Relaxed structures from a DFT study of these cases:
- Sn on Ga's site with added H near the interface of amorphous HfO2 on amorphous InGa3Zn2O8
- Sn on Ga's site near the interface of amorphous HfO2 on amorphous InGa3Zn2O8

They can include metastable forms and reference structures, such as a clean host or a free molecule. Learned potentials proposed many of the starting structures, and made any amorphous part.

A periodic cell (Ga29Hf40In10O160SnZn20, charge +1), relaxed in r2SCAN:
260
Lattice="11 0 0 0 11 0 0 0 25.96" pbc="T T T"
O 6.287 8.388 0.005
Ga 0.854 4.852 0.206
O 0.602 1.325 0.363
Ga 1.798 9.349 0.548
O 4.505 5.737 0.736
O 4.26 10.981 0.66
O 0.52 8.048 0.832
O 3.433 8.45 0.915
Zn 4.752 1.884 0.974
O 10.257 5.834 0.965
In 9.711 2.437 1.078
O 7.678 9.96 1.332
Zn 7.264 0.85 1.717
O 1.812 5.504 1.702
O 7.162 5.852 1.708
Zn 7.059 7.961 1.781
In 9.765 9.81 1.83
O 1.017 10.361 1.935
Ga 1.377 1.288 2.107
O 6.205 2.605 2.141
Zn 5.692 4.559 2.064
Ga 4.474 9.76 2.089
O 3.132 2.01 2.156
Ga 0.491 6.777 2.287
O 9.007 7.775 2.337
O 0.571 3.031 2.372
O 9.322 0.86 2.464
Ga 8.878 5.604 2.523
In 3.453 6.741 2.461
O 8.889 3.717 2.558
Zn 2.602 3.817 2.695
O 5.209 8.062 2.853
O 5.745 0.042 2.966
O 1.693 7.859 3.174
O 4.223 4.839 3.366
O 3.329 10.164 3.488
Zn 7.53 2.874 3.619
O 10.567 5.799 3.576
Zn 4.051 1.013 3.678
Ga 1.489 9.674 3.725
Ga 0.127 4.061 3.873
O 10.265 9.635 4.003
O 1.144 0.757 4.052
O 8.141 6.028 4.292
In 10.046 0.792 4.49
In 9.013 7.934 4.484
Ga 6.706 10.627 4.454
O 1.859 4.222 4.585
Ga 5.425 7.851 4.701
O 7.061 8.867 4.702
O 3.458 6.825 4.819
O 7.979 0.941 4.934
O 10.205 2.948 5.019
O 6.625 3.52 5.139
O 3.678 2.045 5.199
Ga 3.456 4.974 5.152
Ga 7.187 5.176 5.564
O 1.569 9.3 5.584
O 5.855 6.411 5.723
O 5.795 0.229 5.942
In 1.883 1.364 5.946
Ga 2.686 7.96 6.01
Zn 5.067 2.865 6.179
O 4.495 8.651 6.303
O 10.768 0.357 6.54
O 9.639 7.909 6.468
Zn 10.92 9.342 6.588
Ga 7.389 1.079 6.745
Ga 10.373 3.365 6.791
O 4.055 4.482 6.857
Ga 4.649 10.347 7.055
O 2.967 0.081 7.313
O 1.036 2.716 7.297
O 10.421 5.121 7.273
O 7.843 5.206 7.319
Zn 5.571 7.206 7.41
O 6.269 2.273 7.604
O 9.033 2.303 7.577
Ga 9.057 6.605 7.625
O 1.971 7.261 7.55
O 8.242 10.735 7.777
Zn 0.932 5.699 8.135
Ga 9.859 0.6 8.187
O 7.276 7.651 8.301
O 0.284 9.834 8.606
O 5.699 10.375 8.56
In 7.636 3.576 8.685
Ga 4.193 4.585 8.786
Ga 2.097 10.34 8.766
O 4.494 6.599 8.906
Ga 7.329 9.432 8.863
Zn 1.785 2.573 8.989
Zn 5.466 1.363 9.2
O 3.781 2.765 9.165
O 10.093 6.921 9.206
Ga 2.768 7.32 9.249
O 3.389 9.117 9.272
O 2.313 5.361 9.506
O 5.974 4.597 9.624
O 1.978 0.721 9.943
Ga 10.607 8.689 9.938
O 9.845 0.995 10.022
O 7.109 2.017 10.115
O 8.825 9.357 10.141
In 6.28 6.636 10.19
O 1.291 7.808 10.396
O 8.823 4.175 10.468
O 6.23 8.837 10.612
O 1.022 3.066 10.696
Ga 9.517 5.892 10.689
Ga 4.558 9.722 10.658
O 4.828 0.515 10.852
Ga 8.263 0.911 11.025
Zn 0.463 0.562 11.073
In 3.379 1.925 11.193
O 8.093 6.877 11.208
Ga 1.78 4.688 11.304
Zn 7.16 3.472 11.54
O 3.514 4.015 11.59
O 0.015 5.386 11.64
Ga 7.859 8.832 11.706
O 0.128 9.682 11.761
In 10.215 3.163 12.01
O 5.15 6.675 11.978
O 3.407 9.206 12.07
O 7.658 10.686 12.258
Sn 1.524 8.243 12.36
O 8.342 2.112 12.495
Ga 4.613 5.049 12.546
O 0.028 1.332 12.809
O 2.264 6.382 12.842
O 6.152 4.118 12.947
O 2.933 1.016 12.998
O 1.35 3.797 13.245
Zn 6.046 7.519 13.44
O 10.775 7.515 13.361
O 7.756 8.253 13.434
Zn 10.45 10.463 13.452
Zn 3.484 10.232 13.692
O 9.764 4.266 13.766
Hf 0.324 5.594 13.823
Hf 7.458 0.823 14.115
Hf 1.604 2.026 14.073
O 2.122 8.621 14.298
O 4.33 5.264 14.415
Zn 9.136 7.567 14.603
O 5.777 2.039 14.71
O 9.005 10.713 14.731
Hf 3.237 6.946 14.831
O 4.989 8.01 14.924
Hf 5.785 4.027 15.042
O 0.624 10.855 15.039
O 8.526 2.182 15.322
O 6.175 10.635 15.271
O 1.696 5.666 15.365
O 3.06 2.489 15.495
O 7.364 5.105 15.527
O 10.129 6.008 15.558
O 3.392 10.58 15.564
O 0.429 2.275 15.715
Hf 9.175 4.142 15.771
Hf 10.008 0.9 16.104
Hf 4.628 1.045 16.122
O 8.007 7.946 16.16
Hf 1.55 9.498 16.219
Hf 6.228 8.921 16.476
O 2.726 7.679 16.679
O 0.015 8.123 16.706
O 5.452 3.957 17.021
O 10.973 4.165 17.047
Hf 1.857 3.037 17.148
Hf 0.719 6.22 17.087
O 5.503 7.202 17.503
O 10.255 10.413 17.479
O 5.962 1.22 17.622
O 8.462 4.314 17.672
Hf 6.868 5.656 17.808
Hf 9.178 8.534 17.766
O 3.522 1.924 17.892
O 9.532 1.85 17.877
O 7.571 9.78 17.896
O 2.255 10.118 17.921
O 2.204 4.87 18.017
O 5.031 9.705 18.012
O 1.067 1.807 18.524
Hf 3.71 8.122 18.484
O 8.251 6.891 18.678
Hf 5.301 2.871 18.81
Hf 10.06 3.677 18.889
O 10.761 5.807 18.897
O 1.672 7.562 19.027
Hf 10.087 0.44 19.254
Hf 2.692 0.547 19.333
Hf 6.431 10.971 19.252
O 6.086 4.806 19.412
O 10.151 8.484 19.564
O 3.86 6.486 19.684
O 6.94 2.122 19.798
Hf 1.789 5.662 19.937
O 4.645 0.965 20.002
O 3.272 9.454 20.135
O 8.387 10.833 20.143
O 8.848 4.551 20.234
O 0.795 10.821 20.17
O 0.73 3.934 20.305
O 9.875 2.112 20.45
O 4.207 3.469 20.435
Hf 9.473 6.523 20.449
Hf 0.983 8.81 20.557
O 6.163 9.783 20.967
O 2.364 1.656 21.136
Hf 4.749 5.344 21.193
Hf 7.634 3.277 21.296
O 0.413 6.81 21.28
O 8.072 7.711 21.323
Hf 0.557 2.336 21.543
O 2.667 5.612 21.753
Hf 8.127 9.652 21.831
Hf 4.384 9.069 21.887
Hf 4.215 2.035 22.01
O 6.645 4.914 21.982
O 5.311 7.201 22.025
O 10.297 9.505 21.952
O 2.288 8.452 22.183
O 6.234 2.155 22.5
O 9.143 5.717 22.45
O 4.218 10.988 22.529
O 8.71 2.832 22.948
O 4.243 3.988 22.907
Hf 7.247 6.69 22.944
O 0.473 3.515 23.135
Hf 1.625 6.771 23.093
O 0.432 0.96 23.227
O 7.228 8.712 23.509
O 8.681 10.78 23.513
Hf 10.68 10.174 23.771
Hf 9.639 4.412 23.894
O 3.161 1.735 24.033
O 0.31 8.208 23.976
O 4.282 8.938 24.027
Hf 7.1 2.2 24.406
O 3.102 6.366 24.412
O 0.31 5.802 24.534
O 5.793 5.967 24.467
Hf 3.907 10.875 24.562
O 6.056 0.317 24.689
Hf 1.257 2.203 24.666
O 8.49 6.527 24.722
Hf 4.133 4.485 24.796
O 1.898 10.288 24.947
O 8.025 3.914 25.086
Hf 7.491 9.973 25.163
O 5.418 3.005 25.406
Hf 10.178 7.363 25.407
Hf 4.632 7.46 25.359
O 10.664 3.505 25.53
O 2.322 3.835 25.491
O 9.595 9.417 25.528
Zn 7.187 5.476 25.809
O 8.194 1.265 25.887

A periodic cell (Ga29Hf40In10O160SnZn20, net moment 1 μB), relaxed in r2SCAN:
260
Lattice="11 0 0 0 11 0 0 0 25.96" pbc="T T T"
O 6.296 8.38 -0.002
Ga 0.861 4.841 0.2
O 0.627 1.325 0.363
Ga 1.813 9.34 0.538
O 4.271 10.978 0.648
O 4.518 5.729 0.719
O 0.556 8.018 0.798
O 3.451 8.445 0.901
Zn 4.765 1.878 0.977
O 10.265 5.817 0.951
In 9.731 2.43 1.082
O 7.685 9.957 1.321
Zn 7.277 0.847 1.712
O 1.83 5.495 1.684
O 7.176 5.852 1.703
Zn 7.077 7.957 1.781
In 9.779 9.81 1.824
O 1.028 10.348 1.915
Ga 1.398 1.282 2.115
O 6.22 2.598 2.124
Zn 5.721 4.554 2.085
Ga 4.498 9.756 2.079
O 3.152 2.013 2.159
Ga 0.505 6.765 2.27
O 9.039 7.776 2.307
O 0.586 3.028 2.369
O 9.336 0.851 2.455
O 8.883 3.702 2.539
Ga 8.893 5.583 2.515
In 3.466 6.747 2.457
Zn 2.634 3.822 2.696
O 5.229 8.058 2.842
O 5.759 0.038 2.968
O 1.705 7.846 3.155
O 4.246 4.872 3.364
O 3.337 10.149 3.46
Zn 7.557 2.824 3.619
O 10.584 5.786 3.558
Zn 4.051 0.993 3.684
Ga 1.5 9.656 3.714
Ga 0.172 4.06 3.882
O 1.171 0.742 4.038
O 10.308 9.626 3.982
O 8.162 6.031 4.267
Ga 6.739 10.624 4.449
In 10.079 0.791 4.485
In 9.056 7.928 4.468
O 1.904 4.25 4.562
Ga 5.449 7.853 4.696
O 7.098 8.858 4.673
O 3.469 6.865 4.848
O 8.006 0.959 4.911
O 10.234 2.95 5.012
O 6.598 3.525 5.082
O 3.685 1.954 5.244
Ga 3.484 5.015 5.159
Ga 7.207 5.158 5.526
O 1.629 9.321 5.582
O 5.878 6.397 5.699
O 5.865 0.206 5.965
In 1.906 1.223 5.996
Ga 2.749 7.999 6.083
Zn 5.071 2.855 6.157
O 4.567 8.656 6.329
O 9.719 7.889 6.441
O 10.8 0.329 6.526
Zn 10.983 9.329 6.602
Ga 7.448 1.079 6.745
Ga 10.452 3.359 6.785
O 4.081 4.478 6.845
Ga 4.731 10.346 7.095
O 10.521 5.122 7.238
O 1.078 2.646 7.301
O 7.909 5.169 7.262
O 3.034 0.009 7.395
Zn 5.662 7.2 7.395
O 6.308 2.287 7.571
O 9.091 2.291 7.558
Ga 9.117 6.571 7.575
O 2.041 7.372 7.665
O 8.299 10.727 7.774
Ga 9.916 0.604 8.194
Zn 0.957 5.8 8.193
O 7.383 7.621 8.254
O 0.375 9.831 8.609
O 5.752 10.37 8.618
In 7.704 3.57 8.655
Ga 4.244 4.599 8.767
O 4.568 6.584 8.87
Ga 7.421 9.402 8.858
Ga 2.191 10.302 8.879
Zn 1.798 2.574 9.009
Zn 5.483 1.442 9.175
O 3.792 2.808 9.185
O 10.19 6.861 9.164
Ga 2.877 7.33 9.372
O 3.456 9.123 9.547
O 6.037 4.565 9.632
O 2.352 5.427 9.58
Ga 10.653 8.642 9.852
O 2.004 0.725 9.999
O 9.886 0.982 10.036
O 7.183 2.002 10.064
O 8.933 9.308 10.129
In 6.352 6.611 10.182
O 8.877 4.146 10.459
O 1.302 7.864 10.495
O 6.414 8.817 10.53
O 1.021 3.086 10.704
Ga 9.577 5.856 10.662
Ga 4.826 9.824 10.691
O 4.915 0.643 10.854
Ga 8.29 0.893 11.024
Zn 0.48 0.522 11.113
In 3.383 1.939 11.231
O 8.178 6.846 11.199
Ga 1.792 4.686 11.328
Zn 7.126 3.449 11.48
O 3.496 3.996 11.694
O 0.039 5.4 11.685
Ga 7.962 8.765 11.715
O 5.071 6.666 11.84
O 0.074 9.697 11.894
In 10.183 3.147 12.003
O 7.771 10.634 12.262
O 4.322 9.265 12.376
O 8.264 2.096 12.505
Ga 4.67 5.069 12.528
Sn 1.198 8.12 12.489
O 10.935 1.326 12.812
O 6.193 4.129 12.935
O 2.189 6.377 12.906
O 2.806 0.942 12.964
Zn 5.643 8.032 13.173
O 1.287 3.732 13.293
O 10.575 7.399 13.443
O 7.55 8.192 13.404
Zn 10.3 10.512 13.477
Zn 3.549 10.272 13.723
O 9.705 4.216 13.793
Hf 0.275 5.491 13.888
Hf 7.395 0.823 14.105
Hf 1.513 1.944 14.1
O 2.116 8.661 14.217
O 4.327 5.26 14.401
Zn 8.843 7.353 14.564
O 5.703 2.044 14.69
Hf 3.21 6.92 14.814
O 8.905 10.693 14.791
Hf 5.81 4.044 15.011
O 4.921 7.981 14.984
O 0.562 10.893 15.065
O 8.422 2.154 15.346
O 6.091 10.632 15.261
O 1.672 5.633 15.403
O 2.954 2.433 15.51
O 7.392 5.09 15.554
O 10.094 5.945 15.613
O 3.315 10.598 15.596
O 0.275 2.326 15.7
Hf 9.185 4.064 15.828
Hf 9.929 0.885 16.127
Hf 4.585 1.051 16.126
O 7.93 7.87 16.198
Hf 1.52 9.511 16.21
Hf 6.169 8.896 16.45
O 2.668 7.683 16.657
O 10.982 8.12 16.705
O 5.436 3.947 16.989
O 10.966 4.155 17.112
Hf 0.697 6.232 17.107
Hf 1.807 3.033 17.154
O 5.46 7.199 17.536
O 10.216 10.402 17.494
O 5.937 1.222 17.612
O 8.443 4.294 17.706
Hf 6.864 5.669 17.781
Hf 9.144 8.521 17.751
O 9.49 1.845 17.897
O 3.496 1.933 17.904
O 7.537 9.772 17.872
O 2.191 10.099 17.933
O 2.199 4.854 18.034
O 4.986 9.708 17.989
O 1.032 1.774 18.513
Hf 3.679 8.111 18.468
O 8.241 6.879 18.689
Hf 5.288 2.88 18.791
Hf 10.039 3.665 18.924
O 10.747 5.798 18.922
O 1.645 7.541 19.014
Hf 6.41 10.964 19.231
Hf 10.075 0.424 19.262
Hf 2.68 0.535 19.331
O 6.061 4.817 19.383
O 10.132 8.483 19.552
O 3.831 6.491 19.697
O 6.923 2.122 19.787
Hf 1.774 5.645 19.941
O 4.633 0.952 19.993
O 3.252 9.446 20.122
O 8.364 10.825 20.132
O 0.782 10.821 20.192
O 0.721 3.911 20.311
O 8.834 4.548 20.261
O 4.208 3.461 20.432
O 9.857 2.095 20.465
Hf 9.461 6.521 20.455
Hf 0.969 8.8 20.544
O 6.147 9.77 20.949
O 2.361 1.65 21.124
Hf 4.742 5.34 21.182
Hf 7.617 3.259 21.297
O 0.404 6.809 21.281
O 8.054 7.705 21.317
Hf 0.549 2.309 21.545
O 2.654 5.592 21.756
Hf 8.11 9.644 21.821
Hf 4.373 9.058 21.876
O 10.281 9.492 21.939
Hf 4.212 2.027 22.003
O 6.64 4.908 21.967
O 5.303 7.192 22.02
O 2.282 8.444 22.17
O 6.231 2.14 22.496
O 9.139 5.722 22.459
O 4.215 10.977 22.517
O 8.704 2.824 22.945
O 4.247 3.982 22.901
Hf 7.242 6.682 22.945
O 0.468 3.498 23.127
Hf 1.625 6.763 23.091
O 0.431 0.943 23.225
O 7.221 8.705 23.501
O 8.677 10.77 23.5
Hf 10.672 10.157 23.759
Hf 9.64 4.403 23.891
O 3.162 1.724 24.016
O 0.302 8.196 23.961
O 4.284 8.93 24.015
Hf 7.103 2.191 24.405
O 3.105 6.363 24.403
O 0.309 5.79 24.522
O 5.798 5.959 24.454
Hf 3.912 10.866 24.553
O 6.062 0.306 24.677
Hf 1.263 2.191 24.662
O 8.485 6.53 24.724
Hf 4.141 4.48 24.793
O 1.906 10.277 24.933
O 8.023 3.913 25.076
Hf 7.495 9.966 25.159
O 5.419 2.993 25.391
Hf 10.181 7.354 25.406
Hf 4.639 7.454 25.354
O 10.668 3.492 25.521
O 2.326 3.826 25.472
O 9.603 9.41 25.517
Zn 7.186 5.471 25.809
O 8.205 1.256 25.872

A periodic cell (Ga29Hf40In10O160SnZn20, net moment 1 μB), relaxed in r2SCAN:
260
Lattice="11 0 0 0 11 0 0 0 25.96" pbc="T T T"
Ga 0.852 4.852 0.209
O 0.607 1.327 0.355
Ga 1.804 9.342 0.543
O 4.259 10.982 0.65
O 4.508 5.735 0.722
O 0.56 8.011 0.797
O 3.443 8.451 0.906
Zn 4.753 1.883 0.98
O 10.254 5.827 0.96
In 9.71 2.441 1.079
O 7.671 9.965 1.327
Zn 7.265 0.857 1.72
O 1.817 5.499 1.699
O 7.162 5.858 1.704
Zn 7.062 7.965 1.787
In 9.759 9.82 1.834
O 1.006 10.351 1.917
Ga 1.374 1.286 2.107
O 3.129 2.011 2.148
O 6.211 2.602 2.131
Zn 5.708 4.556 2.082
Ga 4.477 9.761 2.086
Ga 0.492 6.772 2.281
O 9.022 7.781 2.318
O 0.566 3.034 2.365
O 9.318 0.866 2.461
O 8.873 3.715 2.547
Ga 8.876 5.598 2.524
In 3.454 6.743 2.464
Zn 2.61 3.816 2.697
O 5.214 8.063 2.845
O 5.738 0.043 2.961
O 1.688 7.861 3.163
O 4.23 4.845 3.358
O 3.317 10.162 3.47
Zn 7.542 2.846 3.631
O 10.565 5.796 3.569
Zn 4.041 1.006 3.681
Ga 1.477 9.674 3.72
Ga 0.136 4.061 3.877
O 1.144 0.756 4.035
O 10.273 9.638 3.991
O 8.135 6.037 4.279
In 10.049 0.793 4.496
In 9.025 7.934 4.482
Ga 6.707 10.632 4.45
O 1.869 4.237 4.57
Ga 5.433 7.856 4.699
O 7.071 8.869 4.68
O 3.457 6.831 4.81
O 7.974 0.96 4.919
O 10.201 2.951 5.013
O 6.606 3.533 5.116
O 3.672 2.04 5.196
Ga 3.468 4.98 5.153
Ga 7.188 5.177 5.557
O 1.572 9.302 5.579
O 5.855 6.412 5.719
O 5.803 0.224 5.944
In 1.883 1.343 5.955
Ga 2.696 7.968 6.012
Zn 5.066 2.86 6.175
O 4.505 8.652 6.3
O 10.78 0.36 6.538
O 9.647 7.912 6.465
Zn 10.931 9.341 6.605
Ga 7.398 1.078 6.746
Ga 10.378 3.362 6.791
O 4.057 4.478 6.856
Ga 4.659 10.344 7.064
O 10.425 5.129 7.242
O 2.975 0.074 7.328
O 1.054 2.736 7.288
O 7.842 5.205 7.311
Zn 5.576 7.202 7.415
O 6.274 2.275 7.596
O 9.041 2.299 7.578
Ga 9.065 6.602 7.622
O 1.983 7.265 7.552
O 8.255 10.729 7.77
Zn 0.964 5.673 8.078
Ga 9.868 0.597 8.198
O 7.28 7.648 8.306
O 0.29 9.838 8.617
O 5.709 10.374 8.569
In 7.644 3.577 8.68
Ga 4.199 4.572 8.787
Ga 2.109 10.329 8.784
O 4.498 6.583 8.91
Ga 7.341 9.431 8.866
Zn 1.792 2.535 8.986
Zn 5.468 1.353 9.195
O 3.789 2.749 9.173
O 10.094 6.919 9.205
Ga 2.772 7.309 9.26
O 3.402 9.107 9.293
O 2.309 5.34 9.486
O 5.98 4.582 9.65
Ga 10.612 8.678 9.941
O 1.997 0.709 9.971
O 9.834 0.996 10.04
O 7.107 2.011 10.106
In 6.287 6.63 10.196
O 8.83 9.356 10.152
O 1.3 7.803 10.414
O 8.821 4.176 10.483
O 6.237 8.826 10.629
O 0.966 3.04 10.673
Ga 9.525 5.894 10.688
Ga 4.568 9.711 10.678
O 4.861 0.502 10.877
Ga 8.244 0.902 11.031
Zn 0.457 0.573 11.078
In 3.41 1.909 11.205
Ga 1.748 4.641 11.245
O 8.1 6.872 11.226
Zn 7.112 3.476 11.512
O 3.485 4.013 11.587
O 0.035 5.4 11.641
Ga 7.867 8.822 11.715
O 0.136 9.693 11.782
In 10.175 3.156 12.001
O 5.136 6.675 11.979
O 3.417 9.209 12.097
O 7.663 10.677 12.277
Sn 1.529 8.256 12.376
O 8.296 2.115 12.504
Ga 4.57 5.06 12.549
O 0.009 1.341 12.825
O 6.115 4.118 12.937
O 2.286 6.418 12.903
O 2.933 1.021 13.015
O 1.358 3.8 13.24
Zn 6.029 7.531 13.43
O 10.78 7.514 13.376
O 7.746 8.251 13.45
Zn 10.44 10.465 13.457
Zn 3.487 10.238 13.712
O 9.773 4.268 13.765
Hf 0.342 5.593 13.817
Hf 7.453 0.826 14.113
Hf 1.589 2.034 14.066
O 2.116 8.643 14.327
O 4.33 5.271 14.431
Zn 9.13 7.552 14.599
O 5.772 2.043 14.708
O 8.998 10.716 14.745
Hf 3.232 6.951 14.839
O 4.984 8.02 14.93
Hf 5.794 4.034 15.026
O 0.615 10.867 15.055
O 8.522 2.188 15.325
O 6.164 10.64 15.279
O 1.7 5.654 15.38
O 3.046 2.49 15.501
O 7.373 5.109 15.518
O 10.136 6.008 15.56
O 3.39 10.59 15.587
O 0.414 2.293 15.711
Hf 9.184 4.143 15.764
Hf 10.004 0.907 16.105
Hf 4.622 1.06 16.121
O 8.001 7.941 16.168
Hf 1.542 9.507 16.225
Hf 6.225 8.924 16.473
O 2.71 7.676 16.694
O 0.008 8.128 16.713
O 5.46 3.955 17.013
Hf 1.851 3.044 17.146
O 10.973 4.169 17.056
Hf 0.719 6.226 17.086
O 5.497 7.202 17.501
O 10.255 10.418 17.484
O 5.956 1.221 17.625
O 8.463 4.319 17.667
Hf 6.867 5.66 17.798
Hf 9.175 8.538 17.766
O 3.52 1.936 17.898
O 9.525 1.852 17.883
O 7.573 9.79 17.894
O 2.26 10.114 17.933
O 2.204 4.872 18.024
O 5.037 9.699 18.027
O 1.063 1.802 18.518
Hf 3.705 8.127 18.486
O 8.249 6.894 18.679
Hf 5.302 2.878 18.805
Hf 10.054 3.679 18.887
O 10.759 5.813 18.898
O 1.667 7.567 19.037
Hf 10.086 0.441 19.256
Hf 2.691 0.552 19.333
Hf 6.428 10.972 19.253
O 6.08 4.816 19.403
O 10.147 8.49 19.566
O 3.855 6.491 19.688
O 6.939 2.127 19.796
Hf 1.784 5.665 19.937
O 4.643 0.966 20.003
O 3.27 9.456 20.143
O 8.385 10.837 20.145
O 8.84 4.554 20.229
O 0.795 10.826 20.174
O 0.724 3.935 20.302
O 4.211 3.471 20.434
Hf 9.471 6.525 20.446
O 9.87 2.115 20.453
Hf 0.982 8.814 20.562
O 6.165 9.787 20.973
O 2.363 1.665 21.133
Hf 4.747 5.346 21.191
Hf 7.636 3.276 21.297
O 0.409 6.812 21.281
O 8.072 7.713 21.32
Hf 0.553 2.34 21.543
O 2.662 5.609 21.752
Hf 8.132 9.653 21.832
Hf 4.384 9.071 21.888
Hf 4.214 2.038 22.01
O 6.644 4.914 21.975
O 5.314 7.202 22.021
O 10.3 9.511 21.951
O 2.287 8.452 22.186
O 9.142 5.713 22.44
O 6.234 2.154 22.495
O 4.214 10.99 22.524
O 4.245 3.992 22.906
Hf 7.25 6.688 22.941
O 8.707 2.836 22.951
O 0.467 3.521 23.13
Hf 1.622 6.769 23.095
O 0.431 0.961 23.223
O 7.243 8.707 23.51
O 8.686 10.78 23.512
Hf 10.684 10.173 23.774
Hf 9.631 4.422 23.902
O 3.156 1.735 24.027
O 0.297 8.202 23.965
O 4.288 8.94 24.024
Hf 7.097 2.196 24.405
O 3.107 6.372 24.403
O 0.309 5.8 24.53
O 5.799 5.967 24.458
Hf 3.903 10.875 24.56
O 6.055 0.312 24.677
Hf 1.254 2.208 24.663
O 8.5 6.499 24.712
Hf 4.136 4.488 24.8
O 1.894 10.278 24.935
O 8.021 3.907 25.093
Hf 7.494 9.978 25.165
O 5.414 3 25.396
Hf 10.177 7.364 25.41
Hf 4.639 7.46 25.36
O 10.662 3.504 25.526
O 2.32 3.84 25.48
O 9.601 9.415 25.53
Zn 7.181 5.473 25.811
O 8.194 1.254 25.874
O 6.3 8.381 25.956
